Relaxed structures from a DFT study of interstitial H in amorphous In-Zn oxide (In:Zn = 2:1)

They can include metastable forms and reference structures, such as a clean host or a free molecule. Learned potentials proposed many of the starting structures, and made any amorphous part.

A periodic cell (HIn48O96Zn24, charge +1), relaxed in r2SCAN:
169
Lattice="13.0532 0 0 0 13.0532 0 0 0 13.0532" pbc="T T T"
O 9.862 8.894 0.234
Zn 4.552 4.578 0.337
O 0.165 7.82 0.344
O 6.69 3.712 0.434
In 0.949 12.248 0.401
Zn 10.22 10.821 0.475
O 4.789 11.433 0.459
O 5.337 1.017 0.637
O 5.228 6.369 0.556
Zn 6.607 10.591 0.671
O 9.221 12.716 0.821
In 11.08 0.702 0.853
Zn 3.46 7.222 0.94
O 11.983 11.783 0.866
In 7.426 5.536 1.007
O 12.598 4.917 1.055
O 2.668 5.472 1.065
O 2.525 0.533 1.231
O 9.466 4.691 1.206
O 13.001 1.447 1.284
O 3.343 9.027 1.463
O 7.937 7.471 1.633
O 4.032 3.186 1.737
Zn 5.925 2.535 1.815
In 4.362 12.808 1.953
Zn 7.916 0.029 2.164
In 0.053 6.927 2.172
Zn 8.905 3.095 2.29
In 12.476 3.226 2.309
Zn 9.682 8.404 2.294
O 10.587 2.083 2.373
O 7.042 11.256 2.367
O 1.194 11.523 2.429
O 10.234 10.36 2.525
O 11.09 7.142 2.724
O 7.478 1.862 2.753
In 12.259 10.753 2.834
In 1.1 0.653 2.929
Zn 10.272 5.468 2.898
In 2.729 4.352 2.952
O 6.464 5.425 3.019
O 0.467 8.896 3.047
In 2.506 9.949 3.084
In 6.654 7.527 3.295
O 1.226 2.812 3.462
O 1.269 5.822 3.474
O 4.046 11.528 3.513
O 11.683 4.35 3.834
Zn 5.706 10.517 3.825
O 12.231 12.98 3.76
O 9.032 4.302 3.883
O 8.361 8.783 3.874
In 8.711 10.869 3.949
O 8.967 12.938 3.906
Zn 10.59 0.961 4.047
O 5.218 8.69 4.26
O 5.418 1.088 4.373
O 2.24 0.467 4.637
In 7.322 4.862 4.87
In 7.49 1.021 4.96
O 3.499 4 4.954
O 12.024 10.287 4.967
O 6.84 11.504 4.998
In 0.028 5.275 5.085
O 2.292 9.59 5.088
In 0.408 8.719 5.17
Zn 10.258 3.708 5.302
In 4.13 12.846 5.33
Zn 4.885 2.719 5.404
O 7.014 6.861 5.369
Zn 12.436 12.182 5.463
In 1.858 2.342 5.553
O 9.832 1.824 5.666
H 1.609 12.659 5.741
O 6.77 3.054 5.906
In 8.6 8.191 5.851
O 0.598 6.946 6.119
O 9.192 10.373 6.086
In 5.293 7.957 6.307
O 1.213 4.138 6.45
O 11.575 4.627 6.435
O 1.135 12.072 6.413
O 3.631 1.628 6.605
O 8.8 4.923 6.603
O 10.44 7.796 6.589
O 0.103 1.707 6.665
O 4.403 11.35 6.65
In 2.969 5.147 6.894
In 11.125 9.929 6.865
In 7.33 11.014 6.903
O 7.812 0.147 6.95
In 2.385 10.303 7.045
O 4.851 6.026 7.122
O 11.42 12.304 7.119
O 7.064 8.844 7.227
O 0.302 9.416 7.35
In 9.889 0.602 7.444
In 10.422 5.925 7.63
O 3.88 8.851 7.591
In 12.606 3.377 7.783
In 7.823 3.582 7.756
In 0.228 0.139 8.046
Zn 0.648 7.437 8.064
O 2.206 6.275 8.511
O 3.564 3.82 8.611
In 3.577 1.764 8.717
O 8.866 2.061 8.672
In 4.643 11.565 8.721
Zn 5.182 5.073 8.831
O 2.607 11.5 8.774
O 11.992 6.811 8.885
Zn 7.546 7.942 8.94
O 10.909 9.822 8.888
O 6.764 11.315 8.895
In 7.297 0.483 9.036
O 5.201 0.551 8.984
O 10.935 4.215 8.979
O 9.028 6.68 9.156
O 1.677 1.144 9.329
O 6.558 3.896 9.315
In 3.538 7.801 9.343
O 11.848 1.413 9.38
Zn 12.987 9.826 9.395
O 9.264 12.659 9.444
O 0.655 3.884 9.488
O 0.013 11.756 9.593
O 1.619 8.694 9.665
Zn 9.514 10.786 9.829
O 5.793 8.19 9.851
In 10.55 8.044 9.974
In 2.513 4.768 10.235
In 10.241 2.706 10.325
O 4.288 5.998 10.324
O 8.543 9.15 10.266
In 12.287 5.316 10.364
In 1.966 12.334 10.552
In 6.617 10.022 10.684
In 11.601 12.711 10.731
O 4.681 10.958 10.793
In 0.404 2.277 10.888
Zn 8.878 5.649 10.858
O 12.228 8.811 11.036
O 7.05 1.102 11.107
O 8.723 3.788 11.229
O 1.068 5.948 11.33
O 3.491 0.556 11.386
In 6.689 3.221 11.404
O 11.818 3.596 11.614
O 10.736 6.332 11.597
In 1.152 8.084 11.595
O 10.244 11.391 11.591
O 0.352 0.337 11.748
In 5.515 7.13 11.697
O 4.593 3.447 11.751
In 8.719 12.953 11.831
O 10.442 1.15 11.861
O 3.366 8.067 11.874
In 5.372 12.832 11.862
O 1.874 3.309 12.005
O 7.547 6.456 12.005
O 7.158 11.601 12.033
O 1.828 10.895 12.138
O 6.349 9.03 12.584
In 3.673 9.996 12.584
Zn 11.443 8.026 12.711
Zn 8.161 8.186 12.794
In 3.376 2.052 12.903
Zn 10.887 4.735 12.965
Zn 1.155 4.89 13.012

A periodic cell (HIn48O96Zn24, charge +1), relaxed in HSE06:
169
Lattice="13.0532 0 0 0 13.0532 0 0 0 13.0532" pbc="T T T"
O 9.878 8.902 0.239
Zn 4.551 4.584 0.338
O 0.175 7.787 0.332
O 6.734 3.707 0.436
O 4.786 11.415 0.445
In 0.931 12.281 0.411
O 5.235 6.37 0.535
Zn 10.218 10.832 0.484
O 5.327 0.991 0.651
Zn 6.604 10.59 0.657
In 11.058 0.706 0.85
O 9.207 12.721 0.808
Zn 3.471 7.241 0.928
O 11.974 11.803 0.878
In 7.428 5.542 1.001
O 12.611 4.881 1.055
O 2.672 5.479 1.078
O 2.507 0.548 1.234
O 9.469 4.69 1.198
O 12.981 1.424 1.316
O 3.327 9.053 1.481
O 7.946 7.465 1.635
O 4.029 3.19 1.725
Zn 5.933 2.527 1.787
In 4.314 12.777 1.911
Zn 7.908 0.009 2.175
In 0.06 6.943 2.172
Zn 8.901 3.098 2.289
In 12.478 3.211 2.313
Zn 9.706 8.404 2.295
O 10.582 2.072 2.37
O 7.039 11.228 2.367
O 1.174 11.543 2.429
O 10.234 10.371 2.551
O 11.108 7.126 2.71
O 7.478 1.856 2.759
In 1.09 0.648 2.946
In 2.725 4.352 2.944
Zn 10.294 5.446 2.882
In 12.242 10.786 2.856
O 6.502 5.431 3.024
O 0.444 8.923 3.044
In 2.471 9.97 3.073
In 6.691 7.514 3.306
O 1.232 2.809 3.458
O 1.259 5.822 3.459
O 4.038 11.549 3.502
O 11.695 4.326 3.835
Zn 5.673 10.491 3.81
O 12.225 12.969 3.792
O 9.045 4.301 3.89
O 8.394 8.756 3.884
O 8.93 12.913 3.926
Zn 10.562 0.931 4.027
In 8.681 10.846 3.957
O 5.238 8.644 4.253
O 5.46 1.085 4.448
O 2.222 0.474 4.652
O 3.51 4.017 4.934
In 7.351 4.866 4.872
In 7.524 1.08 4.969
O 12.025 10.293 4.996
O 6.832 11.381 5.018
In 0.022 5.284 5.064
O 2.267 9.641 5.075
In 0.412 8.747 5.161
Zn 10.261 3.698 5.307
In 4.118 12.865 5.315
Zn 4.892 2.727 5.412
O 7.038 6.849 5.379
In 1.845 2.352 5.546
Zn 12.437 12.179 5.503
O 9.786 1.812 5.648
H 1.597 12.675 5.795
O 6.778 3.091 5.918
In 8.599 8.195 5.86
O 0.506 6.973 6.078
O 9.204 10.365 6.104
In 5.312 7.939 6.293
O 1.225 4.163 6.416
O 11.579 4.638 6.425
O 1.127 12.101 6.466
O 3.607 1.666 6.593
O 8.812 4.909 6.625
O 10.417 7.794 6.618
O 0.118 1.739 6.7
O 4.324 11.408 6.669
O 7.792 0.137 6.941
In 3.001 5.122 6.873
In 11.124 9.898 6.871
In 7.349 10.997 6.916
In 2.392 10.32 7.042
O 4.852 6.03 7.131
O 11.403 12.348 7.143
O 7.068 8.827 7.226
In 9.843 0.589 7.429
O 0.324 9.414 7.362
O 3.873 8.831 7.532
In 10.422 5.916 7.629
In 12.628 3.422 7.763
In 7.822 3.588 7.772
Zn 0.638 7.425 8.028
In 0.193 0.171 8.077
O 2.205 6.267 8.454
O 3.559 3.823 8.611
In 3.568 1.775 8.688
O 8.861 2.053 8.655
In 4.629 11.593 8.73
O 2.613 11.423 8.832
Zn 5.174 5.074 8.853
O 11.994 6.787 8.878
Zn 7.555 7.951 8.949
O 10.929 9.82 8.886
O 6.729 11.311 8.873
In 7.279 0.473 9.03
O 5.189 0.573 8.957
O 10.95 4.196 8.964
O 9.05 6.69 9.164
O 1.697 1.135 9.328
O 6.567 3.914 9.321
In 3.543 7.791 9.274
O 11.867 1.403 9.437
Zn 13.028 9.834 9.399
O 9.213 12.654 9.446
O 0.655 3.885 9.475
O 0.02 11.771 9.612
O 1.65 8.655 9.683
Zn 9.541 10.79 9.834
In 10.571 8.04 9.945
O 5.781 8.192 9.851
In 2.484 4.796 10.19
O 8.54 9.169 10.249
In 10.252 2.697 10.315
O 4.251 6.025 10.318
In 12.27 5.302 10.359
In 1.975 12.35 10.558
In 6.613 10.026 10.678
O 4.696 10.966 10.8
In 11.633 12.723 10.772
In 0.413 2.289 10.881
Zn 8.883 5.652 10.865
O 12.246 8.782 11.015
O 7.044 1.095 11.098
O 8.73 3.777 11.191
O 1.053 5.923 11.314
O 3.507 0.545 11.407
In 6.709 3.212 11.409
O 11.821 3.591 11.597
O 10.744 6.326 11.589
In 1.16 8.035 11.586
O 10.264 11.412 11.586
In 5.509 7.148 11.693
O 0.366 0.363 11.758
O 4.633 3.433 11.774
In 8.722 12.949 11.812
O 10.432 1.152 11.868
O 3.351 8.067 11.942
In 5.379 12.823 11.869
O 1.894 3.305 11.981
O 7.54 6.454 12.001
O 7.163 11.605 12.02
O 1.832 10.95 12.159
O 6.375 9.026 12.566
In 3.639 10.006 12.583
Zn 11.451 8.025 12.693
Zn 8.172 8.177 12.799
In 3.391 2.056 12.89
Zn 10.907 4.735 12.967
Zn 1.173 4.879 13.011

A periodic cell (HIn48O96Zn24, charge -1), relaxed in r2SCAN:
169
Lattice="13.0532 0 0 0 13.0532 0 0 0 13.0532" pbc="T T T"
O 9.858 8.89 0.208
Zn 4.384 4.631 0.322
O 0.167 7.849 0.292
In 0.952 12.247 0.401
Zn 10.238 10.818 0.466
O 7.042 3.521 0.572
O 5.221 6.33 0.59
O 4.742 11.483 0.633
O 5.275 1.023 0.724
Zn 6.552 10.578 0.724
In 11.07 0.738 0.806
O 9.247 12.706 0.813
O 11.98 11.82 0.871
O 12.58 4.973 0.994
O 2.616 5.481 1.036
In 7.386 5.516 1.001
Zn 3.409 7.242 0.963
O 2.482 0.569 1.206
O 12.954 1.546 1.222
O 9.485 4.747 1.199
O 7.936 7.456 1.627
O 3.355 9.023 1.563
Zn 5.904 2.553 1.827
O 4.022 3.234 1.75
In 0.027 6.955 2.127
Zn 7.96 0.006 2.168
Zn 8.797 3.081 2.212
In 4.274 12.958 2.197
O 10.522 2.088 2.346
In 12.371 3.301 2.258
Zn 9.68 8.401 2.281
O 7.125 11.223 2.366
O 1.198 11.556 2.434
O 10.26 10.346 2.515
O 11.084 7.158 2.728
O 7.407 1.779 2.825
In 12.264 10.818 2.845
In 1.029 0.765 2.866
Zn 10.209 5.5 2.893
In 2.684 4.38 2.959
O 6.444 5.423 2.999
O 0.442 8.928 3.018
In 2.482 9.957 3.145
In 6.66 7.527 3.299
O 1.098 2.957 3.428
O 1.26 5.902 3.461
O 3.969 11.474 3.611
O 8.981 4.269 3.843
O 11.624 4.411 3.806
Zn 5.713 10.601 3.779
O 12.284 13.003 3.786
O 8.392 8.748 3.891
O 9.027 12.93 3.915
In 8.774 10.845 3.973
Zn 10.624 0.969 4.068
O 5.276 8.768 4.21
O 2.479 0.802 4.267
O 5.236 0.855 4.319
In 7.274 4.807 4.849
In 7.293 0.746 4.89
O 3.544 3.928 4.904
O 6.935 11.555 4.898
In 0.023 5.256 5.047
O 12.066 10.357 4.976
In 0.342 8.707 5.124
O 2.235 9.566 5.155
Zn 4.83 2.525 5.302
Zn 10.225 3.701 5.267
O 6.932 6.813 5.373
In 1.877 2.393 5.514
H 3.521 6.759 5.51
Zn 12.819 12.19 5.452
In 3.716 12.712 5.48
O 10.088 1.829 5.732
O 6.679 2.995 5.868
In 8.493 8.211 5.899
O 0.294 6.977 6.106
O 9.107 10.391 6.13
In 5.121 7.916 6.209
O 1.272 4.209 6.411
O 11.558 4.616 6.406
O 1.48 12.143 6.386
O 3.572 1.563 6.621
O 8.75 4.845 6.584
O 10.333 7.821 6.633
O 0.196 1.709 6.654
In 3.087 5.331 6.703
O 4.864 11.524 6.718
In 11.074 10.037 6.843
O 7.815 0.139 6.933
In 7.097 11.033 6.867
O 11.55 12.295 7.047
O 6.921 8.858 7.196
In 2.209 10.251 7.163
In 9.934 0.546 7.389
O 0.221 9.412 7.39
In 10.369 5.908 7.578
O 4.887 6.261 7.609
O 3.894 9.043 7.581
In 12.595 3.362 7.721
In 7.746 3.488 7.711
In 0.406 0.099 7.98
Zn 0.575 7.416 8.028
O 2.147 6.276 8.391
O 8.867 2.028 8.646
O 3.576 3.837 8.573
In 3.618 1.784 8.712
In 4.666 11.546 8.788
O 2.641 11.552 8.786
O 10.904 4.214 8.94
O 11.93 6.802 8.853
Zn 7.441 7.94 8.896
O 10.869 9.845 8.873
In 7.318 0.465 9.037
O 5.22 0.558 9.044
Zn 5.202 4.978 9.021
O 6.816 11.313 8.972
O 8.948 6.679 9.11
In 3.633 7.695 9.133
O 1.716 1.159 9.357
O 11.88 1.431 9.355
O 6.572 3.756 9.371
O 0.593 3.878 9.448
Zn 12.956 9.816 9.4
O 9.342 12.653 9.397
O 1.711 8.678 9.618
O 0.051 11.752 9.566
Zn 9.447 10.773 9.806
In 10.499 8.046 9.906
O 5.741 8.202 9.9
In 2.398 4.83 10.062
In 10.243 2.692 10.271
In 12.219 5.314 10.329
O 8.503 9.125 10.258
O 4.181 5.982 10.419
In 1.983 12.345 10.58
In 11.581 12.711 10.633
In 6.598 10.015 10.736
Zn 8.815 5.669 10.811
In 0.406 2.269 10.865
O 4.674 10.97 10.887
O 12.242 8.777 10.965
O 7.083 1.055 11.145
O 8.782 3.811 11.235
O 1.008 5.955 11.268
O 3.509 0.55 11.422
In 6.794 3.162 11.508
O 10.684 6.362 11.548
In 1.199 8.084 11.542
O 11.808 3.602 11.596
O 10.251 11.377 11.565
O 0.33 0.324 11.734
In 5.428 7.15 11.737
O 10.428 1.139 11.814
In 8.726 12.911 11.837
O 1.908 3.318 11.95
O 4.741 3.421 11.897
O 7.482 6.433 11.999
In 5.363 12.817 11.99
O 3.341 8.072 12.058
O 1.828 10.888 12.149
O 7.148 11.578 12.103
Zn 11.445 8.04 12.646
O 6.323 9.015 12.631
In 3.665 10.027 12.706
Zn 8.145 8.159 12.795
In 3.382 2.05 12.913
Zn 10.837 4.753 12.913
Zn 1.125 4.879 12.94

A periodic cell (HIn48O96Zn24, charge -1), relaxed in HSE06:
169
Lattice="13.0532 0 0 0 13.0532 0 0 0 13.0532" pbc="T T T"
O 9.87 8.889 0.21
Zn 4.401 4.623 0.331
O 0.168 7.81 0.289
In 0.922 12.273 0.403
Zn 10.242 10.816 0.462
O 6.988 3.55 0.555
O 5.223 6.336 0.567
O 4.753 11.443 0.564
O 5.266 0.984 0.709
Zn 6.57 10.577 0.684
In 11.053 0.729 0.812
O 9.24 12.696 0.788
O 11.972 11.82 0.884
O 12.578 4.924 1
In 7.387 5.514 1.011
Zn 3.432 7.248 0.963
O 2.626 5.478 1.054
O 2.463 0.571 1.187
O 9.47 4.711 1.207
O 12.941 1.496 1.262
O 7.947 7.446 1.634
O 3.334 9.047 1.555
O 4.013 3.215 1.733
Zn 5.902 2.517 1.806
In 0.03 6.959 2.131
In 4.222 12.857 2.053
Zn 7.966 13.03 2.158
Zn 8.805 3.064 2.262
In 12.386 3.271 2.268
Zn 9.704 8.393 2.279
O 10.529 2.066 2.353
O 7.121 11.196 2.353
O 1.193 11.565 2.424
O 10.27 10.342 2.534
O 11.093 7.126 2.711
O 7.407 1.749 2.815
In 1.041 0.744 2.891
In 2.68 4.353 2.949
Zn 10.229 5.459 2.884
In 12.26 10.832 2.863
O 6.478 5.443 3.018
O 0.43 8.941 3.024
In 2.468 9.978 3.125
In 6.694 7.524 3.313
O 1.112 2.927 3.42
O 1.241 5.874 3.437
O 3.99 11.514 3.571
O 11.633 4.371 3.813
Zn 5.71 10.586 3.758
O 12.292 12.978 3.806
O 8.983 4.265 3.874
O 8.415 8.734 3.901
O 9.022 12.897 3.911
In 8.771 10.821 3.973
Zn 10.624 0.945 4.071
O 5.301 8.749 4.209
O 2.444 0.776 4.329
O 5.296 0.922 4.468
In 7.311 0.686 4.89
O 3.521 3.934 4.896
In 7.295 4.836 4.874
O 6.931 11.52 4.901
In 0.012 5.265 5.027
O 12.059 10.35 5
In 0.362 8.739 5.128
O 2.223 9.639 5.128
Zn 10.228 3.694 5.295
Zn 4.85 2.591 5.406
H 3.487 6.777 5.45
O 6.955 6.829 5.387
In 1.875 2.396 5.531
Zn 12.804 12.183 5.487
In 3.798 12.775 5.464
O 10.076 1.813 5.726
In 8.5 8.222 5.907
O 6.646 3.147 5.968
O 0.282 6.993 6.058
O 9.103 10.388 6.13
In 5.135 7.916 6.203
O 1.269 4.23 6.385
O 11.567 4.644 6.404
O 1.419 12.155 6.466
O 8.782 4.866 6.612
In 3.062 5.387 6.639
O 3.549 1.591 6.651
O 0.195 1.746 6.691
O 10.32 7.837 6.665
O 4.825 11.523 6.721
In 11.064 10.039 6.848
O 7.813 0.126 6.926
In 7.088 11.021 6.868
In 2.228 10.294 7.146
O 11.507 12.31 7.069
O 6.925 8.86 7.192
In 9.905 0.558 7.39
O 0.261 9.399 7.396
O 3.855 9.002 7.526
In 10.379 5.917 7.583
O 4.858 6.253 7.56
In 12.619 3.416 7.708
In 7.756 3.553 7.757
In 0.352 0.127 8.008
Zn 0.563 7.413 7.99
O 2.139 6.281 8.357
O 8.847 2.039 8.634
O 3.567 3.826 8.615
In 3.592 1.791 8.728
O 2.661 11.501 8.829
In 4.666 11.597 8.791
O 10.918 4.197 8.932
O 11.937 6.782 8.855
Zn 7.457 7.952 8.901
O 10.893 9.843 8.867
O 6.788 11.322 8.948
In 7.312 0.47 9.027
O 5.221 0.593 9.025
Zn 5.165 4.992 9.003
O 8.972 6.689 9.126
In 3.618 7.705 9.106
O 1.71 1.149 9.368
O 11.874 1.406 9.393
O 0.593 3.878 9.446
O 6.607 3.868 9.407
Zn 12.993 9.815 9.406
O 9.29 12.666 9.413
O 0.053 11.758 9.585
O 1.728 8.658 9.66
Zn 9.481 10.785 9.802
In 10.515 8.046 9.882
O 5.742 8.201 9.89
In 2.382 4.858 10.027
O 8.508 9.149 10.228
In 10.249 2.682 10.267
In 12.206 5.298 10.332
O 4.154 6.02 10.397
In 1.98 12.356 10.578
In 6.601 10.015 10.715
In 11.611 12.72 10.674
Zn 8.817 5.659 10.82
In 0.406 2.278 10.862
O 4.694 10.971 10.872
O 12.244 8.747 10.954
O 7.08 1.064 11.134
O 8.79 3.79 11.227
O 0.999 5.922 11.265
O 3.523 0.543 11.414
In 6.793 3.172 11.502
In 1.193 8.028 11.543
O 11.807 3.588 11.58
O 10.692 6.341 11.551
O 10.271 11.394 11.555
O 0.335 0.342 11.742
In 5.434 7.152 11.721
O 10.427 1.139 11.829
In 8.733 12.916 11.808
O 4.741 3.411 11.893
In 5.377 12.814 11.948
O 1.895 3.291 11.965
O 7.481 6.422 12.005
O 3.333 8.068 12.074
O 7.158 11.588 12.067
O 1.833 10.942 12.164
Zn 11.444 8.015 12.632
O 6.355 9.008 12.598
In 3.633 10.02 12.667
Zn 8.154 8.141 12.804
In 3.387 2.052 12.889
Zn 10.839 4.732 12.922
Zn 1.139 4.861 12.953

A periodic cell (HIn48O96Zn24, charge +1), relaxed in r2SCAN:
169
Lattice="13.0532 0 0 0 13.0532 0 0 0 13.0532" pbc="T T T"
O 9.853 8.894 0.223
Zn 4.551 4.55 0.304
O 0.166 7.82 0.317
O 6.649 3.707 0.403
In 0.962 12.173 0.358
O 5.181 6.358 0.529
Zn 10.232 10.824 0.463
O 4.763 11.424 0.548
O 5.315 1.009 0.67
Zn 6.587 10.571 0.705
In 11.087 0.734 0.841
O 9.241 12.736 0.822
O 11.985 11.813 0.852
O 12.578 4.951 1.034
In 7.434 5.502 0.99
Zn 3.448 7.175 1.006
O 2.618 5.463 1.06
O 2.509 0.511 1.175
O 12.977 1.548 1.218
O 9.458 4.654 1.207
O 3.311 8.983 1.423
O 7.947 7.434 1.619
O 4.001 3.187 1.71
Zn 5.897 2.548 1.809
In 4.328 12.849 2.043
Zn 7.929 0.05 2.143
In 0.046 6.932 2.153
Zn 8.899 3.063 2.34
In 12.42 3.279 2.309
Zn 9.681 8.421 2.274
O 10.583 2.071 2.408
O 7.055 11.266 2.375
O 1.193 11.514 2.386
O 10.232 10.377 2.502
O 11.081 7.159 2.693
In 1.06 0.708 2.818
O 7.429 1.853 2.76
In 12.247 10.803 2.835
In 2.692 4.358 2.936
Zn 10.244 5.495 2.886
O 6.448 5.402 2.995
O 0.458 8.905 3.029
In 2.478 9.932 3.05
In 6.664 7.509 3.269
O 1.169 2.879 3.423
O 1.282 5.896 3.507
O 3.994 11.471 3.538
O 12.263 12.98 3.746
O 11.679 4.433 3.837
O 8.353 8.798 3.839
Zn 5.69 10.527 3.825
O 9.03 4.311 3.879
In 8.704 10.888 3.912
O 8.963 12.963 3.911
Zn 10.62 0.94 4.099
O 5.269 0.978 4.274
O 5.251 8.682 4.255
O 2.222 0.564 4.466
In 7.294 4.811 4.849
In 7.324 0.848 4.913
O 3.501 3.981 4.912
O 12.046 10.341 4.946
O 6.825 11.574 4.96
In 0.038 5.333 5.106
In 0.374 8.746 5.144
O 2.289 9.553 5.075
Zn 4.84 2.644 5.309
Zn 10.277 3.729 5.293
O 7.049 6.83 5.325
In 3.899 12.82 5.341
Zn 12.786 12.221 5.415
In 1.792 2.321 5.502
O 10.001 1.854 5.708
O 6.732 2.963 5.835
In 8.592 8.202 5.817
O 9.105 10.399 6.045
O 0.485 7.036 6.194
In 5.335 7.847 6.276
O 1.221 4.147 6.424
O 11.587 4.666 6.439
O 3.579 1.611 6.568
O 8.776 4.874 6.589
O 10.409 7.826 6.597
O 1.215 11.916 6.601
O 0.1 1.7 6.658
O 4.549 11.414 6.693
In 11.017 10.057 6.814
O 7.816 0.139 6.931
In 3.047 5.043 6.87
In 7.225 11.017 6.876
In 2.665 10.325 6.962
O 11.455 12.295 7.019
O 4.947 5.901 7.063
H 0.415 10.591 7.108
O 7.048 8.835 7.197
O 0.159 9.636 7.3
In 9.917 0.58 7.388
O 3.896 8.714 7.522
In 10.385 5.925 7.612
In 7.794 3.493 7.689
In 12.591 3.369 7.763
In 0.251 0.113 8.016
Zn 0.679 7.255 8.133
O 2.292 6.194 8.478
O 3.598 3.786 8.608
In 3.589 1.749 8.68
O 8.886 2.036 8.651
Zn 5.215 5.05 8.836
In 4.7 11.638 8.818
O 5.254 0.602 8.929
O 11.968 6.784 8.883
Zn 7.535 7.953 8.921
O 10.882 9.808 8.854
O 2.72 11.229 8.887
O 6.8 11.311 8.913
In 7.349 0.473 9.034
O 10.929 4.2 8.966
O 9.005 6.674 9.143
O 1.72 1.075 9.303
O 6.579 3.843 9.287
O 11.887 1.404 9.383
In 3.523 7.805 9.353
Zn 12.928 9.807 9.414
O 9.314 12.648 9.421
O 0.661 3.859 9.467
O 1.482 8.553 9.524
O 0.026 11.729 9.59
O 5.796 8.208 9.847
Zn 9.517 10.775 9.827
In 10.531 8.031 9.954
In 2.533 4.735 10.225
In 10.238 2.693 10.305
O 4.313 5.978 10.309
O 8.546 9.135 10.271
In 12.276 5.288 10.359
In 1.981 12.292 10.522
In 6.647 10.015 10.718
In 11.611 12.704 10.713
Zn 8.857 5.631 10.835
In 0.402 2.251 10.869
O 4.752 10.983 10.866
O 12.198 8.809 11.034
O 7.059 1.069 11.113
O 8.722 3.772 11.231
O 1.072 5.94 11.295
O 3.52 0.51 11.366
In 6.684 3.192 11.376
O 11.816 3.585 11.609
O 10.718 6.321 11.584
In 1.137 8.086 11.556
O 10.253 11.384 11.585
O 0.379 0.308 11.732
O 4.58 3.418 11.716
In 5.505 7.127 11.682
O 3.35 8.133 11.691
O 10.449 1.145 11.84
In 8.735 12.941 11.836
O 1.869 3.299 11.976
O 7.533 6.443 11.997
In 5.395 12.815 11.951
O 1.828 10.82 12.092
O 7.189 11.579 12.091
O 6.331 9.012 12.609
In 3.7 9.988 12.584
Zn 11.429 8.005 12.707
Zn 8.157 8.166 12.791
In 3.361 2.024 12.871
Zn 10.861 4.725 12.947
Zn 1.124 4.876 12.98
